Relaxed surfaces of YAu3 (Pmmn)

Miller indices refer to the conventional cell with roughly a = 6.1 Å, b = 5.0 Å, c = 5.1 Å. A slab's termination, or an adsorbate's site, needn't be the most stable one. Unless it was free, the lattice is the bulk crystal's, which may come from another functional.

A (001) slab (12 Au and 4 Y atoms), relaxed in r2SCAN:
16
Lattice="5.0171 0 0 0 6.1949 0 0 0 23.8646" pbc="T T F"
Au 0 1.508 7.713
Au 0 4.687 7.713
Au 2.509 0 8.319
Y 2.509 3.097 8.513
Y 0 0 10.171
Au 0 3.097 10.373
Au 2.509 1.541 11.023
Au 2.509 4.654 11.023
Au 0 1.556 12.842
Au 0 4.639 12.842
Au 2.509 0 13.492
Y 2.509 3.097 13.693
Y 0 0 15.351
Au 0 3.097 15.546
Au 2.509 1.59 16.152
Au 2.509 4.605 16.152

A (001) slab with O added as an adsorbate (12 Au, 1 O and 4 Y atoms), relaxed in r2SCAN with the first 10 atoms held:
17
Lattice="5.0171 0 0 0 6.1949 0 0 0 23.8646" pbc="T T F"
Au 0 1.508 6.463
Au 0 4.687 6.463
Au 2.509 0 7.069
Y 2.509 3.097 7.263
Y 0 0 8.921
Au 0 3.097 9.123
Au 2.509 1.541 9.773
Au 2.509 4.654 9.773
Au 0 1.556 11.592
Au 0 4.639 11.592
Au 2.522 0 12.223
Y 2.499 3.097 12.416
Au 4.981 3.097 14.141
Y 0.094 0 14.234
Au 2.587 1.811 15.066
Au 2.587 4.384 15.066
O 1.676 0 15.601
